Relaxed structures: Pm-3m KMgF3(100) on P-4m2 AlInP2(100) [zincblende (110)]

3 cells of KMgF3(100) on 2 of AlInP2(100), with [010] along [010]; the film is strained by +1.3% and −4.0% in the plane and +1.1% along its normal. The learned potential PET-MAD placed the film on the substrate, for up to three pairs of terminations. DFT then relaxed up to 6 Å on each side of the interface, with the rest of the substrate held and the rest of the film rigid, and the same atoms of each slab alone.

The interface (10 Al, 45 F, 10 In, 15 K, 15 Mg and 20 P atoms), relaxed in r2SCAN+rVV10:
115
Lattice="3.9996 0 0 0 11.3759 0 0 0 51.84" pbc="T T F"
P 1.995 3.938 6.516
P 1.995 9.625 6.516
In 3.994 5.266 7.098
In 3.994 10.954 7.098
Al 2.001 2.82 8.604
Al 2.001 8.508 8.604
P 0 1.528 8.653
P 0 7.216 8.653
P 2.001 4.105 10.647
P 2.001 9.793 10.647
In 0.002 5.67 10.694
In 0.002 11.358 10.694
P 0 1.55 12.662
Al 2 2.844 12.662
P 0 7.238 12.662
Al 2 8.532 12.662
In 0 0 14.662
P 2 4.138 14.662
In 0 5.688 14.662
P 2 9.826 14.662
P 0 1.55 16.662
Al 2 2.844 16.662
P 0 7.238 16.662
Al 2 8.532 16.662
In 0 0 18.661
P 2 4.138 18.661
In 0 5.688 18.661
P 2 9.826 18.661
Al 1.998 2.797 20.615
P 3.998 7.278 20.642
P 3.998 1.475 20.719
Al 1.998 8.563 20.689
P 1.997 4.253 22.492
In 3.997 5.782 22.672
P 1.997 9.73 22.802
In 3.997 11.291 22.779
Al 1.997 2.633 24.124
P 3.997 1.598 24.698
Al 1.996 8.212 24.698
P 3.996 6.969 24.875
F 1.995 9.125 26.332
Mg 3.994 1.689 27.345
F 3.994 3.625 27.253
Mg 3.994 5.543 27.324
Mg 3.994 9.263 27.29
F 3.994 11.101 27.335
F 1.994 1.667 27.439
F 1.994 5.573 27.379
F 3.994 7.465 27.702
K 1.994 3.613 29.254
F 3.994 9.393 29.288
F 3.994 1.702 29.355
F 3.994 5.436 29.369
K 1.994 7.299 29.423
K 1.994 11.274 29.377
F 3.994 7.402 31.317
F 1.994 9.293 31.309
Mg 3.994 9.302 31.333
F 1.994 1.704 31.353
Mg 3.994 1.719 31.351
F 3.993 3.601 31.379
F 1.994 5.507 31.374
Mg 3.994 5.486 31.352
F 3.994 11.193 31.359
F 3.994 1.71 33.349
K 1.994 3.606 33.349
F 3.994 5.502 33.349
K 1.994 7.398 33.349
F 3.994 9.294 33.349
K 1.994 11.19 33.349
F 1.994 1.71 35.345
Mg 3.994 1.71 35.345
F 3.994 3.606 35.345
F 1.994 5.502 35.345
Mg 3.994 5.502 35.345
F 3.994 7.398 35.345
F 1.994 9.294 35.345
Mg 3.994 9.294 35.345
F 3.994 11.19 35.345
F 3.994 1.71 37.342
K 1.994 3.606 37.342
F 3.994 5.502 37.342
K 1.994 7.398 37.342
F 3.994 9.294 37.342
K 1.994 11.19 37.342
F 1.994 1.71 39.338
Mg 3.994 1.71 39.338
F 3.994 3.606 39.338
F 1.994 5.502 39.338
Mg 3.994 5.502 39.338
F 3.994 7.398 39.338
F 1.994 9.294 39.338
Mg 3.994 9.294 39.338
F 3.994 11.19 39.338
F 3.991 1.71 41.34
K 1.99 3.602 41.333
F 3.991 5.502 41.34
K 1.99 7.394 41.333
F 3.991 9.294 41.34
K 1.99 11.186 41.333
F 1.991 1.711 43.337
Mg 3.991 1.71 43.348
F 3.99 3.607 43.334
F 1.991 5.503 43.337
Mg 3.991 5.502 43.348
F 3.99 7.399 43.334
F 1.991 9.295 43.337
Mg 3.991 9.294 43.348
F 3.99 11.191 43.334
F 3.992 1.711 45.344
K 1.994 3.607 45.289
F 3.992 5.503 45.344
K 1.994 7.399 45.289
F 3.992 9.295 45.344
K 1.994 11.191 45.289

The strained slab of Pm-3m KMgF3(100) alone (45 F, 15 K and 15 Mg atoms), relaxed in r2SCAN+rVV10:
75
Lattice="3.9996 0 0 0 11.3759 0 0 0 32" pbc="T T F"
F 3.988 3.605 6.918
F 3.989 7.398 6.925
F 3.988 11.191 6.917
F 1.991 1.709 7.105
Mg 3.991 1.71 7.14
F 1.992 5.5 7.101
Mg 3.992 5.5 7.14
F 1.99 9.294 7.1
Mg 3.99 9.295 7.138
K 1.995 3.605 9.046
K 1.989 7.398 9.036
K 1.992 11.187 9.044
F 3.99 1.708 9.092
F 3.992 5.5 9.093
F 3.991 9.295 9.091
F 1.992 1.708 11.085
Mg 3.992 1.709 11.092
F 3.991 3.605 11.081
F 1.993 5.501 11.083
Mg 3.994 5.502 11.092
F 3.991 7.398 11.08
F 1.993 9.294 11.083
Mg 3.993 9.294 11.092
F 3.991 11.189 11.082
F 3.993 1.708 13.087
K 1.994 3.604 13.087
F 3.993 5.5 13.087
K 1.994 7.396 13.087
F 3.993 9.292 13.087
K 1.994 11.188 13.087
F 1.994 1.708 15.084
Mg 3.993 1.708 15.084
F 3.993 3.604 15.084
F 1.994 5.5 15.084
Mg 3.993 5.5 15.084
F 3.993 7.396 15.084
F 1.994 9.292 15.084
Mg 3.993 9.292 15.084
F 3.993 11.188 15.084
F 3.993 1.708 17.08
K 1.994 3.604 17.08
F 3.993 5.5 17.08
K 1.994 7.396 17.08
F 3.993 9.292 17.08
K 1.994 11.188 17.08
F 1.994 1.708 19.076
Mg 3.993 1.708 19.076
F 3.993 3.604 19.076
F 1.994 5.5 19.076
Mg 3.993 5.5 19.076
F 3.993 7.396 19.076
F 1.994 9.292 19.076
Mg 3.993 9.292 19.076
F 3.993 11.188 19.076
F 3.991 1.707 21.079
K 1.99 3.6 21.071
F 3.991 5.499 21.079
K 1.99 7.391 21.071
F 3.991 9.291 21.079
K 1.99 11.184 21.071
F 1.991 1.709 23.075
Mg 3.991 1.708 23.086
F 3.99 3.604 23.073
F 1.991 5.5 23.075
Mg 3.991 5.5 23.086
F 3.99 7.396 23.073
F 1.991 9.293 23.075
Mg 3.991 9.292 23.086
F 3.99 11.188 23.073
K 1.994 3.604 25.027
K 1.994 7.396 25.027
K 1.994 11.188 25.027
F 3.992 1.709 25.083
F 3.992 5.501 25.083
F 3.992 9.293 25.083

The interface (10 Al, 45 F, 10 In, 15 K, 15 Mg and 20 P atoms), relaxed in r2SCAN+rVV10:
115
Lattice="3.9996 0 0 0 11.3759 0 0 0 53.76" pbc="T T F"
P 3.997 1.447 7.424
P 3.997 7.135 7.424
Al 1.998 2.474 8.098
Al 1.998 8.162 8.098
In 0.002 0.021 9.549
In 0.002 5.709 9.549
P 2 4.163 9.716
P 2 9.851 9.716
P 0.001 1.526 11.636
P 0.001 7.214 11.636
Al 2.001 2.829 11.693
Al 2.001 8.517 11.693
In 0 0 13.665
P 2 4.138 13.665
In 0 5.688 13.665
P 2 9.826 13.665
P 0 1.55 15.664
Al 2 2.844 15.664
P 0 7.238 15.664
Al 2 8.532 15.664
In 0 0 17.664
P 2 4.138 17.664
In 0 5.688 17.664
P 2 9.826 17.664
P 0 1.55 19.664
Al 2 2.844 19.664
P 0 7.238 19.664
Al 2 8.532 19.664
P 1.999 4.17 21.632
In 3.999 5.719 21.693
P 1.999 9.791 21.676
In 3.999 11.356 21.656
P 3.998 1.61 23.623
Al 1.998 2.9 23.637
Al 1.998 8.508 23.708
P 3.998 7.197 23.777
In 3.998 11.153 25.305
In 3.998 5.357 25.538
P 1.998 3.909 25.747
P 1.998 9.765 25.675
F 3.998 6.294 27.721
F 1.998 0.7 28.084
Mg 1.998 2.612 28.313
F 3.998 2.614 28.343
Mg 1.999 6.373 28.377
Mg 1.998 10.158 28.355
F 3.998 10.186 28.387
F 1.998 8.229 28.47
F 1.998 4.524 28.613
K 3.998 0.705 30.274
F 1.998 2.497 30.338
F 1.999 6.42 30.337
F 1.999 10.232 30.346
K 3.998 4.41 30.372
K 3.999 8.345 30.359
Mg 1.999 2.576 32.344
F 3.999 2.592 32.346
F 1.999 4.481 32.315
Mg 1.999 6.383 32.348
F 3.999 6.38 32.328
F 1.999 8.283 32.335
F 3.999 10.169 32.342
F 1.999 0.691 32.383
Mg 1.999 10.184 32.351
K 3.999 0.693 34.347
F 1.999 2.589 34.347
K 3.999 4.485 34.347
F 1.999 6.381 34.347
K 3.999 8.277 34.347
F 1.999 10.173 34.347
F 1.999 0.693 36.344
Mg 1.999 2.589 36.344
F 3.999 2.589 36.344
F 1.999 4.485 36.344
Mg 1.999 6.381 36.344
F 3.999 6.381 36.344
F 1.999 8.277 36.344
Mg 1.999 10.173 36.344
F 3.999 10.173 36.344
K 3.999 0.693 38.34
F 1.999 2.589 38.34
K 3.999 4.485 38.34
F 1.999 6.381 38.34
K 3.999 8.277 38.34
F 1.999 10.173 38.34
F 1.999 0.693 40.337
Mg 1.999 2.589 40.337
F 3.999 2.589 40.337
F 1.999 4.485 40.337
Mg 1.999 6.381 40.337
F 3.999 6.381 40.337
F 1.999 8.277 40.337
Mg 1.999 10.173 40.337
F 3.999 10.173 40.337
K 3.995 0.689 42.331
F 1.997 2.588 42.339
K 3.995 4.481 42.331
F 1.997 6.38 42.339
K 3.995 8.273 42.331
F 1.997 10.172 42.339
F 1.996 0.693 44.333
Mg 1.996 2.589 44.347
F 3.996 2.59 44.336
F 1.996 4.485 44.333
Mg 1.996 6.381 44.347
F 3.996 6.382 44.336
F 1.996 8.277 44.333
Mg 1.996 10.173 44.347
F 3.996 10.174 44.336
K 3.999 0.693 46.288
F 1.997 2.59 46.343
K 3.999 4.485 46.288
F 1.997 6.382 46.343
K 3.999 8.277 46.288
F 1.997 10.174 46.343

The interface (10 Al, 45 F, 10 In, 15 K, 15 Mg and 20 P atoms), relaxed in r2SCAN+rVV10:
115
Lattice="3.9996 0 0 0 11.3759 0 0 0 53.76" pbc="T T F"
P 3.997 1.447 7.173
P 3.997 7.135 7.173
Al 1.998 2.474 7.847
Al 1.998 8.162 7.847
In 0.002 0.021 9.298
In 0.002 5.709 9.298
P 2 4.163 9.465
P 2 9.851 9.465
P 0.001 1.526 11.385
Al 2.001 2.829 11.442
P 0.001 7.214 11.385
Al 2.001 8.517 11.442
In 0 0 13.414
P 2 4.138 13.414
In 0 5.688 13.414
P 2 9.826 13.414
P 0 1.55 15.414
Al 2 2.844 15.414
P 0 7.238 15.414
Al 2 8.532 15.414
In 0 0 17.414
P 2 4.138 17.414
In 0 5.688 17.414
P 2 9.826 17.414
P 0 1.55 19.413
Al 2 2.844 19.413
P 0 7.238 19.413
Al 2 8.532 19.413
P 2 4.189 21.37
P 2 9.772 21.44
In 0.001 11.332 21.371
In 0.001 5.745 21.482
P 0.001 1.595 23.326
Al 2.001 2.897 23.352
Al 2.001 8.514 23.502
P 0.001 7.204 23.6
In 0.001 11.095 24.93
P 2.001 3.904 25.431
In 0.001 5.365 25.423
P 2.001 9.766 25.516
F 0.003 5.876 27.635
K 2.005 7.734 28.187
K 2.008 3.613 28.425
K 2.006 11.347 28.441
F 0.007 1.781 28.463
F 0.006 9.552 28.462
F 2.006 5.67 30.223
F 0.007 3.81 30.281
F 0.007 7.539 30.296
Mg 0.007 1.869 30.404
Mg 0.006 5.684 30.392
Mg 0.006 9.458 30.388
F 2.007 1.902 30.472
F 2.006 9.435 30.451
F 0.007 11.355 30.556
F 0.007 1.95 32.411
K 2.006 3.762 32.406
F 0.006 5.664 32.367
K 2.006 7.585 32.384
F 0.006 9.394 32.411
K 2.006 11.346 32.401
Mg 0.006 1.876 34.401
F 2.006 1.876 34.401
F 0.006 3.772 34.401
Mg 0.006 5.668 34.401
F 2.006 5.668 34.401
F 0.006 7.564 34.401
Mg 0.006 9.46 34.401
F 2.006 9.46 34.401
F 0.006 11.356 34.401
F 0.006 1.876 36.398
K 2.006 3.772 36.398
F 0.006 5.668 36.398
K 2.006 7.564 36.398
F 0.006 9.46 36.398
K 2.006 11.356 36.398
Mg 0.006 1.876 38.394
F 2.006 1.876 38.394
F 0.006 3.772 38.394
Mg 0.006 5.668 38.394
F 2.006 5.668 38.394
F 0.006 7.564 38.394
Mg 0.006 9.46 38.394
F 2.006 9.46 38.394
F 0.006 11.356 38.394
F 0.006 1.876 40.39
K 2.006 3.772 40.39
F 0.006 5.668 40.39
K 2.006 7.564 40.39
F 0.006 9.46 40.39
K 2.006 11.356 40.39
Mg 0.007 1.877 42.386
F 2.006 1.876 42.392
F 0.004 3.773 42.395
Mg 0.007 5.669 42.386
F 2.006 5.668 42.392
F 0.004 7.565 42.395
Mg 0.007 9.461 42.386
F 2.006 9.46 42.392
F 0.004 11.357 42.395
F 0.006 1.876 44.385
K 2.004 3.771 44.428
F 0.006 5.668 44.385
K 2.004 7.563 44.428
F 0.006 9.46 44.385
K 2.004 11.354 44.428
Mg 0.005 1.878 46.336
Mg 0.005 5.67 46.336
Mg 0.005 9.462 46.336
F 2.005 1.875 46.367
F 2.005 5.667 46.367
F 2.005 9.459 46.367
F 0 3.774 46.554
F 0 7.566 46.554
F 0 11.358 46.554

The strained slab of Pm-3m KMgF3(100) alone (45 F, 15 K and 15 Mg atoms), relaxed in r2SCAN+rVV10:
75
Lattice="3.9996 0 0 0 11.3759 0 0 0 32" pbc="T T F"
F 0.009 1.857 6.921
F 0.009 5.649 6.921
F 0.009 9.441 6.921
K 2.01 3.753 6.979
K 2.01 7.545 6.979
K 2.01 11.337 6.979
Mg 0.009 1.857 8.909
F 2.009 1.857 8.926
F 0.009 3.753 8.934
Mg 0.009 5.649 8.909
F 2.009 5.649 8.926
F 0.009 7.545 8.934
Mg 0.009 9.441 8.909
F 2.009 9.441 8.926
F 0.009 11.337 8.934
F 0.01 1.857 10.923
K 2.01 3.752 10.932
F 0.01 5.649 10.923
K 2.01 7.545 10.932
F 0.01 9.441 10.923
K 2.01 11.336 10.932
Mg 0.01 1.857 12.927
F 2.01 1.857 12.927
F 0.01 3.753 12.927
Mg 0.01 5.649 12.927
F 2.01 5.649 12.927
F 0.01 7.545 12.927
Mg 0.01 9.441 12.927
F 2.01 9.441 12.927
F 0.01 11.337 12.927
F 0.01 1.857 14.924
K 2.01 3.753 14.924
F 0.01 5.649 14.924
K 2.01 7.545 14.924
F 0.01 9.441 14.924
K 2.01 11.337 14.924
Mg 0.01 1.857 16.92
F 2.01 1.857 16.92
F 0.01 3.753 16.92
Mg 0.01 5.649 16.92
F 2.01 5.649 16.92
F 0.01 7.545 16.92
Mg 0.01 9.441 16.92
F 2.01 9.441 16.92
F 0.01 11.337 16.92
F 0.01 1.857 18.916
K 2.01 3.753 18.916
F 0.01 5.649 18.916
K 2.01 7.545 18.916
F 0.01 9.441 18.916
K 2.01 11.337 18.916
Mg 0.011 1.858 20.912
F 2.01 1.857 20.919
F 0.008 3.754 20.921
F 2.01 5.649 20.919
Mg 0.011 5.65 20.912
F 0.008 7.546 20.921
Mg 0.011 9.442 20.912
F 2.01 9.441 20.919
F 0.008 11.338 20.921
F 0.01 1.857 22.911
F 0.01 5.649 22.911
F 0.01 9.441 22.911
K 2.008 3.752 22.954
K 2.008 7.544 22.954
K 2.008 11.336 22.954
Mg 0.009 1.859 24.862
F 2.009 1.856 24.893
F 2.009 5.648 24.893
Mg 0.009 5.651 24.862
Mg 0.009 9.443 24.862
F 2.009 9.44 24.893
F 0.004 3.755 25.08
F 0.004 7.547 25.08
F 0.004 11.339 25.08
